Relaxed structures from a DFT study of an O vacancy near the interface of SiO2 on the polar faces of GaN

They can include metastable forms and reference structures, such as a clean host or a free molecule. Learned potentials proposed many of the starting structures, and made any amorphous part.

A periodic cell (Ga158H12N150O145Si66, charge +1, net moment 1 μB), relaxed in HSE06:
531
Lattice="11.0371 11.4701 0 -11.9201 11.4701 0 0.483 -0.349 25.1699" pbc="T T T"
N -3.449 18.755 0.427
N -3.025 7.223 0.536
N -9.174 8.889 0.461
N 2.298 8.87 0.459
N -6.882 11.144 0.619
N 4.59 11.147 0.635
N -2.102 4.208 0.724
N 3.223 5.759 0.726
N 0.115 6.501 0.746
N -6.07 8.039 0.711
N 5.414 8.043 0.69
N -2.534 15.701 0.677
N -5.664 16.392 0.732
N 2.781 17.23 0.73
N -0.317 17.987 0.72
N -0.772 9.59 0.845
N 7.72 10.391 0.828
N 5.8 16.371 0.765
N -1.203 21.082 0.828
N -1.163 1.221 0.921
N 1.008 3.498 0.872
N -3.758 10.379 0.864
N -10.019 11.974 0.867
N 1.445 11.955 0.874
N -1.613 12.694 0.91
N -4.719 13.428 0.898
N 6.754 13.424 0.925
N 0.571 14.966 0.858
N -7.805 14.224 0.977
N 3.672 14.215 0.987
Ga -7.401 9.38 1.235
Ga 4.072 9.375 1.225
Ga -3.898 16.968 1.211
Ga -1.66 19.251 1.231
Ga -3.472 5.452 1.286
Ga 1.878 7.084 1.278
Ga -1.227 7.76 1.271
Ga -4.28 8.573 1.342
Ga 7.203 8.585 1.305
Ga -10.446 10.132 1.332
Ga 1.025 10.113 1.337
Ga 1.443 18.563 1.274
Ga 2.763 4.022 1.446
Ga -0.362 4.762 1.387
Ga 5 6.234 1.365
Ga -5.157 11.616 1.39
Ga 6.316 11.612 1.405
Ga -8.191 12.386 1.369
Ga 3.273 12.381 1.378
Ga -2.942 13.948 1.426
Ga 2.325 15.49 1.447
Ga -0.793 16.245 1.356
Ga 4.555 17.696 1.386
Ga 0.564 1.733 1.516
Ga -2.503 2.457 1.458
Ga -2.024 10.922 1.501
Ga 9.451 10.921 1.495
Ga 0.116 13.203 1.507
Ga -6.031 14.695 1.514
Ga 5.437 14.681 1.551
N -7.383 9.336 3.231
N 4.091 9.338 3.227
N -3.853 17 3.22
N -1.665 19.272 3.229
N -0.336 4.739 3.345
N -3.421 5.508 3.278
N -6.489 6.271 3.328
N 4.989 6.279 3.306
N 1.897 7.066 3.259
N -1.23 7.793 3.26
N -4.286 8.551 3.293
N 7.195 8.562 3.264
N -10.454 10.094 3.292
N 1.022 10.088 3.296
N -5.163 11.612 3.349
N -8.237 12.38 3.344
N -0.769 16.216 3.313
N 1.462 18.536 3.255
N 0.583 1.696 3.437
N -2.526 2.453 3.41
N 2.765 3.998 3.38
N -2.059 10.867 3.424
N 9.417 10.867 3.42
N 6.313 11.609 3.364
N 3.238 12.379 3.355
N 0.142 13.168 3.427
N -2.965 13.936 3.38
N -6.044 14.687 3.428
N 2.329 15.464 3.381
N 5.43 14.676 3.464
Ga 3.22 5.793 3.941
Ga 0.119 6.541 3.91
Ga -2.972 7.273 3.95
Ga -6.062 8.064 3.93
Ga 5.419 8.072 3.912
Ga -9.126 8.834 3.93
Ga 2.351 8.834 3.936
Ga -2.544 15.739 3.944
Ga -0.32 18.015 3.891
Ga -3.408 18.755 3.917
Ga -1.179 21.032 3.943
Ga -1.189 1.186 4.038
Ga 0.999 3.491 4.01
Ga -2.108 4.252 3.985
Ga -5.162 5.011 4.001
Ga -0.738 9.558 3.953
Ga -3.84 10.332 3.971
Ga 7.64 10.333 3.977
Ga -6.927 11.097 3.959
Ga 4.546 11.096 3.971
Ga -10.006 11.87 3.973
Ga 1.469 11.866 3.974
Ga -1.632 12.664 4.021
Ga -4.723 13.394 3.998
Ga 6.754 13.386 4.033
Ga -7.826 14.173 3.991
Ga 3.644 14.166 4.021
Ga 0.56 14.964 3.997
Ga -5.592 16.494 3.956
Ga 2.777 17.257 3.954
N 0.999 3.467 5.948
N -2.109 4.238 5.94
N 3.235 5.779 5.886
N 0.128 6.531 5.884
N -2.97 7.272 5.916
N -6.046 8.05 5.903
N 5.432 8.062 5.888
N -9.121 8.831 5.891
N 2.356 8.836 5.9
N -0.729 9.562 5.906
N -3.837 10.323 5.927
N 7.644 10.332 5.937
N -6.924 11.092 5.921
N 4.553 11.096 5.939
N -10.022 11.863 5.931
N 1.46 11.859 5.929
N -4.736 13.392 5.935
N -7.829 14.172 5.939
N 0.563 14.94 5.93
N -2.543 15.725 5.899
N -5.605 16.483 5.907
N 2.795 17.236 5.9
N -0.309 17.999 5.866
N -3.408 18.755 5.884
N -1.172 21.036 5.9
N -1.186 1.167 5.989
N -5.167 5.002 5.951
N -1.628 12.642 5.969
N 6.746 13.39 5.974
N 3.646 14.166 5.974
Ga 2.768 4.005 6.526
Ga -0.336 4.744 6.53
Ga 4.995 6.279 6.548
Ga 1.908 7.045 6.5
Ga -1.208 7.797 6.54
Ga -2.061 10.827 6.539
Ga -8.253 12.371 6.533
Ga -2.973 13.933 6.525
Ga -6.048 14.697 6.534
Ga -0.767 16.208 6.518
Ga 1.47 18.509 6.495
Ga -1.643 19.264 6.521
Ga 0.593 1.674 6.582
Ga -3.419 5.506 6.615
Ga -6.489 6.273 6.578
Ga -4.285 8.547 6.572
Ga 7.196 8.55 6.556
Ga -7.357 9.313 6.565
Ga 4.118 9.317 6.574
Ga 1.018 10.087 6.572
Ga 9.422 10.827 6.56
Ga -5.154 11.604 6.555
Ga 6.32 11.603 6.582
Ga 3.216 12.364 6.568
Ga 0.158 13.15 6.564
Ga 8.511 13.915 6.575
Ga 5.428 14.686 6.579
Ga 2.316 15.468 6.56
Ga -3.858 16.986 6.573
Ga 0.58 21.55 6.558
N 1.926 7.042 8.431
N 1.496 18.501 8.424
N 2.748 4.017 8.461
N -0.349 4.724 8.475
N 5.001 6.267 8.512
N -1.218 7.796 8.497
N -4.272 8.543 8.541
N 7.206 8.544 8.521
N -7.339 9.305 8.54
N -2.041 10.809 8.49
N 9.444 10.809 8.521
N -5.142 11.601 8.511
N 6.332 11.603 8.545
N -8.254 12.369 8.484
N 3.214 12.357 8.527
N 0.175 13.133 8.524
N -2.989 13.921 8.455
N 8.506 13.89 8.519
N -6.06 14.696 8.483
N 5.424 14.681 8.534
N 2.289 15.469 8.503
N -0.771 16.177 8.464
N -3.878 16.971 8.539
N 4.559 17.729 8.543
N -1.647 19.257 8.474
N 0.585 21.548 8.533
N 0.608 1.665 8.569
N -3.431 5.485 8.589
N 4.132 9.31 8.56
N 1.018 10.088 8.55
Ga 0.156 6.526 9.002
Ga -1.645 12.64 9.003
Ga -7.851 14.197 9.033
Ga -0.274 17.978 8.988
Ga 1.006 3.505 9.108
Ga 3.228 5.777 9.148
Ga 2.33 8.792 9.134
Ga -6.915 11.123 9.104
Ga 4.561 11.123 9.143
Ga 9.832 12.613 9.101
Ga -4.746 13.411 9.11
Ga 3.62 14.187 9.07
Ga -2.538 15.685 9.115
Ga 1.906 20.249 9.118
Ga -2.097 4.19 9.171
Ga -2.963 7.268 9.208
Ga -6.009 8.013 9.203
Ga 5.47 8.012 9.181
Ga -0.732 9.544 9.196
Ga -3.798 10.332 9.158
Ga 7.675 10.321 9.16
Ga -9.974 11.839 9.172
Ga 1.47 11.857 9.226
Ga 6.743 13.403 9.174
Ga 0.542 14.925 9.179
Ga -5.645 16.45 9.218
Ga 2.783 17.232 9.175
Ga -3.395 18.741 9.173
Ga -1.162 20.996 9.196
Ga 5.829 16.444 9.259
N 0.21 6.522 10.873
N -1.679 12.646 10.88
N -7.917 14.223 10.915
N -0.208 17.966 10.855
N 9.864 12.597 11.049
N 3.563 14.207 10.955
N 0.952 3.503 11.112
N -2.104 4.131 11.122
N 3.237 5.774 11.069
N 2.364 8.793 11.088
N 7.731 10.329 11.097
N -3.734 10.351 11.108
N -6.934 11.138 11.08
N -4.79 13.411 11.06
N 6.724 13.394 11.137
N -2.555 15.665 11.057
N 2.797 17.221 11.098
N 1.944 20.255 11.062
N -2.966 7.238 11.199
N -5.99 8.035 11.225
N 5.484 8.025 11.204
N -0.694 9.482 11.231
N 4.559 11.122 11.156
N 0.465 14.89 11.208
N -5.699 16.417 11.238
N -3.397 18.719 11.151
N -1.114 20.922 11.204
N -9.954 11.865 11.257
N 1.492 11.86 11.293
N 5.782 16.405 11.279
Ga 0.582 1.681 11.407
Ga -7.342 9.331 11.449
Ga 4.123 9.306 11.439
Ga -0.367 4.839 11.602
Ga -2.994 13.873 11.642
Ga -0.811 16.302 11.6
Ga -1.556 19.046 11.649
Ga 2.758 4.015 11.748
Ga -1.134 7.604 11.653
Ga 9.514 10.801 11.744
Ga -1.944 10.901 11.666
Ga -5.115 11.614 11.682
Ga 6.381 11.591 11.728
Ga -8.138 12.512 11.719
Ga 3.307 12.497 11.745
Ga -0.001 13.037 11.681
Ga -6.188 14.578 11.692
Ga 5.292 14.562 11.728
Ga -3.446 5.41 11.791
Ga 1.895 6.989 11.77
Ga 7.269 8.577 11.823
Ga 8.508 13.816 11.809
Ga 2.286 15.455 11.783
Ga -3.893 16.903 11.751
Ga 1.461 18.457 11.764
Ga 4.912 6.252 11.941
Ga -4.21 8.606 11.885
Ga 1.079 10.019 11.92
Ga 0.654 21.478 11.865
Ga 4.471 17.727 11.974
O -1.305 17.531 13.048
O -0.82 5.948 13.088
O -1.003 11.767 13.174
O 4.436 13.42 13.197
O -7.07 13.487 13.174
H 2.718 3.91 13.274
H 1.684 6.896 13.281
H 2.314 15.387 13.312
H 1.238 18.397 13.277
O -5.317 11.274 13.415
O -3.008 13.446 13.401
O 10.021 11.102 13.49
O 6.496 11.365 13.508
O -3.743 16.772 13.543
O -3.27 5.191 13.573
O 7.357 8.857 13.646
O -9.992 9.746 13.601
O 8.472 13.227 13.563
O -4.088 8.933 13.675
O 1.371 9.697 13.674
O 4.702 6.355 13.761
O 4.305 17.876 13.799
Si -2.134 12.383 14.229
Si -2.333 17.07 14.235
Si -1.844 5.447 14.256
Si 6.923 10.168 14.444
Si -4.443 10.347 14.389
Si 9.249 12.132 14.435
O -3.033 11.127 14.742
Si 4.489 13.816 14.794
Si -7.008 13.858 14.779
O 5.577 15.038 14.841
O -5.921 15.079 14.836
O -1.342 4.066 14.922
O 3.097 8.057 14.924
Si -9.177 9.449 14.935
Si 2.258 9.439 14.975
O -8.001 10.576 15.018
O -1.768 15.757 14.963
O 2.614 19.489 15.001
Si 3.833 6.624 15.094
O 3.33 10.669 15.071
Si 3.439 18.104 15.145
O 2.719 5.428 15.296
O -1.839 6.667 15.318
O -8.454 14.348 15.302
O 3.038 14.293 15.305
O 2.37 16.876 15.321
O -2.38 18.331 15.258
O 8.312 10.856 15.381
O -1.364 13.149 15.42
O -0.929 1.465 15.541
O 5.783 10.012 15.568
O 0.944 3.334 15.675
O -5.422 10.216 15.69
O -6.547 12.63 15.705
O 4.97 12.58 15.715
O 0.524 14.93 15.682
Si -0.619 3.037 15.931
Si 2.426 3.954 15.911
Si -1.048 14.663 15.905
Si 2.044 15.415 15.925
O -4.168 5.806 15.998
Si -6.784 11.047 15.979
Si 4.587 11.032 16.019
O -4.601 17.267 16.014
Si -5.192 15.736 16.128
Si 6.297 15.746 16.115
O 0.831 21.021 16.192
O 1.414 9.45 16.333
Si -2.984 6.858 16.429
O 7.912 8.545 16.446
Si -3.525 18.449 16.378
O 4.705 6.707 16.497
O -6.748 6.721 16.565
O -3.308 8.439 16.617
O -4.06 14.696 16.612
O 7.443 14.743 16.636
O -1.059 9.85 16.904
Si 8.292 10.029 16.953
O 5.157 15.843 17.262
O -6.336 15.855 17.274
O -1.615 14.781 17.431
O -1.182 3.212 17.456
O 2.537 4.061 17.495
Si -2.544 9.583 17.489
O -7.266 10.801 17.504
O 2.213 15.463 17.507
Si 0.403 9.552 17.557
O 4.263 10.824 17.578
O -3.459 10.903 17.673
O 7.16 10.911 17.653
Si 5.186 5.869 17.817
O -2.955 18.119 17.848
Si 1.102 20.863 17.785
O -2.417 6.38 17.864
Si 4.799 17.317 17.855
Si -2.726 3.128 18.001
O 9.502 9.979 18.033
Si -3.153 14.615 17.961
O 0.424 8.143 18.369
O -10.255 10.843 18.486
O 0.138 19.7 18.457
O 0.849 10.767 18.551
O -4.911 6.338 18.688
O 6.495 6.394 18.658
O 7.982 13.187 18.697
O -3.402 13.249 18.768
Si 2.662 4.819 18.898
O 3.979 5.763 18.873
O -3.63 15.824 18.925
Si 2.282 16.239 18.902
O 3.626 17.144 18.943
O -2.242 9.106 19.009
Si -7.084 11.286 19.041
Si -3.963 11.747 18.977
Si 7.234 11.8 19.022
Si -3.884 17.416 18.983
O -3.164 4.264 19.072
Si -3.383 5.877 19.063
Si 4.279 11.307 19.125
O 1.029 17.232 19.093
O 1.374 5.752 19.181
O -5.544 11.714 19.168
O 3.285 12.57 19.271
O -7.921 12.653 19.278
O 5.729 11.919 19.519
Si 0.919 7.241 19.62
Si 0.599 18.68 19.648
Si 9.501 10.195 19.699
O 2.835 3.629 19.954
O 3.906 10.011 20.035
O -7.544 10.062 20.034
Si -10.652 11.3 19.998
O 2.286 15.066 19.987
O 8.128 10.959 20.063
O 10.707 11.165 20.112
Si 0.655 11.261 20.094
O 2.212 7.958 20.267
Si -2.153 10.022 20.349
O -3.394 11.045 20.325
Si 2.518 13.52 20.343
Si -8.77 13.569 20.315
O 1.716 1.328 20.397
O 1.052 12.801 20.409
O -3.366 17.931 20.407
O 1.883 19.364 20.367
O -2.913 6.505 20.463
O -0.88 10.995 20.467
O -0.659 18.397 20.636
O -2.381 20.316 20.57
O -0.303 7.072 20.685
Si -8.649 9.314 20.98
Si 2.775 9.302 20.965
O -9.946 10.287 21.038
O 1.563 10.362 21.073
Si -2.164 18.789 21.065
Si -1.775 7.292 21.306
O -2.112 8.87 21.462
O 3.444 13.627 21.659
O -7.894 13.711 21.659
O -6.557 11.538 22.356
O 4.865 11.521 22.37
O 3.196 8.886 22.476
O -8.223 8.974 22.51
O -2.309 18.443 22.661
O -1.865 6.726 22.839
Si -7.063 12.979 22.816
Si 4.349 12.965 22.808
O -5.735 8.976 23.43
O 5.68 9.009 23.447
O 4.927 4.504 23.505
O 4.485 15.995 23.504
O -0.919 16.204 23.506
O 0.691 19.167 23.537
O -1.693 2.259 23.632
O -0.424 4.615 23.57
O 2.332 5.072 23.573
O 6.981 6.641 23.62
O 1.089 7.671 23.57
O -5.857 13.74 23.588
O 5.561 13.745 23.553
O -2.086 13.763 23.591
O -3.56 15.921 23.605
O 1.889 16.54 23.573
O -3.125 4.424 23.666
O -4.515 6.58 23.686
O 8.288 8.753 23.714
O 1.135 1.229 23.765
O 4.279 6.931 23.82
Si 2.275 8.706 23.814
Ga -5.872 10.715 23.793
O -1.572 10.675 23.843
Ga 5.588 10.748 23.814
O 9.905 10.706 23.815
O -4.128 11.235 23.831
O 7.324 11.305 23.833
O 0.678 12.667 23.762
O 3.824 18.418 23.833
Si -3.395 18.644 23.844
Si 1.859 20.211 23.819
O -3.146 8.646 23.865
O -9.817 10.244 23.898
O 1.668 10.22 23.897
O -8.214 12.551 23.947
Ga 0.337 17.416 23.925
Ga 0.764 5.911 23.954
Si -2.963 7.059 23.971
O 3.242 12.546 23.981
Si -2.125 15.299 24.02
Ga -5.309 15.506 23.953
Ga 6.15 15.491 23.977
Ga -0.609 0.934 24.116
Si -1.692 3.792 24.07
Si 3.782 5.405 24.098
Si -5.747 7.58 24.113
Si 5.729 7.597 24.091
Ga -1.072 12.39 24.104
Si 3.336 16.885 24.103
Si 8.434 10.25 24.231
Si -3.03 10.181 24.267
Si -9.591 11.791 24.28
Si 1.871 11.767 24.288
H 1.494 3.091 25.021
H -0.341 9.356 24.999
H -4.273 13.04 25.044
H 1.073 14.552 25.007
H -0.769 20.861 24.984
H 7.213 13.036 25.071
H -7.254 13.888 25.132
H 4.238 13.877 25.142
